Relaxed crystal structures

NaY2AgS4 (P2/m), relaxed in r2SCAN:
{"group": "P2/m", "cell": {"a": 6.886, "b": 3.98, "c": 6.825, "beta": 109.96}, "sites": [["Ag", "1a", 0, 0, 0], ["Na", "1e", 0.5, 0.5, 0], ["Y", "1g", 0.5, 0, 0.5], ["Y", "1f", 0, 0.5, 0.5], ["S", "2m", 0.2452, 0, 0.7331], ["S", "2n", 0.7468, 0.5, 0.736]]}

LiY2AgS4 (P2/m), relaxed in r2SCAN:
{"group": "P2/m", "cell": {"a": 6.853, "b": 3.958, "c": 6.621, "beta": 110.32}, "sites": [["Ag", "1a", 0, 0, 0], ["Li", "1e", 0.5, 0.5, 0], ["Y", "1g", 0.5, 0, 0.5], ["Y", "1f", 0, 0.5, 0.5], ["S", "2m", 0.2518, 0, 0.744], ["S", "2n", 0.7449, 0.5, 0.7435]]}

NaAgBi2S4 (C2/m), relaxed in r2SCAN:
{"group": "C2/m", "cell": {"a": 13.284, "b": 4.034, "c": 6.97, "beta": 99.88}, "sites": [["Ag", "2a", 0, 0, 0], ["Na", "2d", 0, 0.5, 0.5], ["Bi", "4i", 0.2483, 0, 0.7514], ["S", "4i", 0.1285, 0, 0.3702], ["S", "4i", 0.3764, 0, 0.1184]]}

NaAgBi2S4 (P2/m), relaxed in r2SCAN:
{"group": "P2/m", "cell": {"a": 6.971, "b": 4.026, "c": 6.952, "beta": 109.72}, "sites": [["Ag", "1a", 0, 0, 0], ["Na", "1e", 0.5, 0.5, 0], ["Bi", "1g", 0.5, 0, 0.5], ["Bi", "1f", 0, 0.5, 0.5], ["S", "2m", 0.2464, 0, 0.7467], ["S", "2n", 0.7543, 0.5, 0.7504]]}

KAgBi2S4 (C2/m), relaxed in r2SCAN:
{"group": "C2/m", "cell": {"a": 14.305, "b": 4.099, "c": 7.182, "beta": 103.26}, "sites": [["Ag", "2a", 0, 0, 0], ["K", "2d", 0, 0.5, 0.5], ["Bi", "4i", 0.2586, 0, 0.7644], ["S", "4i", 0.1244, 0, 0.319], ["S", "4i", 0.3595, 0, 0.1142]]}

KNaBi2S4 (C2/m), relaxed in r2SCAN:
{"group": "C2/m", "cell": {"a": 14.251, "b": 4.086, "c": 7.186, "beta": 100.22}, "sites": [["Na", "2a", 0, 0, 0], ["K", "2d", 0, 0.5, 0.5], ["Bi", "4i", 0.2536, 0, 0.7593], ["S", "4i", 0.1389, 0, 0.3591], ["S", "4i", 0.3656, 0, 0.1047]]}

KAgBi2S4 (Cmc21), relaxed in r2SCAN:
{"group": "Cmc2_1", "cell": {"a": 4.103, "b": 13.966, "c": 14.94}, "sites": [["K", "4a", 0, 0.1307, 0.25], ["Ag", "4a", 0, 0.8624, 0.2006], ["Bi", "4a", 0, 0.3306, 0.0215], ["Bi", "4a", 0, 0.4053, 0.4092], ["S", "4a", 0, 0.2758, 0.5922], ["S", "4a", 0, 0.2362, 0.8711], ["S", "4a", 0, 0.4553, 0.2431], ["S", "4a", 0, 0.9667, -0.0455]]}

KAgBi2S4 (R-3m), relaxed in r2SCAN:
{"group": "R-3m", "cell": {"a": 4.082, "c": 41.034}, "sites": [["Ag", "3a", 0, 0, 0], ["K", "3b", 0, 0, 0.5], ["Bi", "6c", 0, 0, 0.2572], ["S", "6c", 0, 0, 0.1148], ["S", "6c", 0, 0, 0.3702]]}

NaAgBi2S4 (R-3m), relaxed in r2SCAN:
{"group": "R-3m", "cell": {"a": 4.037, "c": 39.191}, "sites": [["Ag", "3a", 0, 0, 0], ["Na", "3b", 0, 0, 0.5], ["Bi", "6c", 0, 0, 0.2526], ["S", "6c", 0, 0, 0.1219], ["S", "6c", 0, 0, 0.3725]]}

NaAgBi2S4 (C2), relaxed in r2SCAN:
{"group": "C2", "cell": {"a": 7.054, "b": 4.06, "c": 13.704, "beta": 106.41}, "sites": [["Ag", "2a", 0, 0, 0], ["Na", "2b", 0, 0.0432, 0.5], ["Bi", "4c", 0.5058, 0.0375, 0.2446], ["S", "4c", 0.7955, 0.0469, 0.1221], ["S", "4c", 0.2656, 0.0483, 0.3671]]}
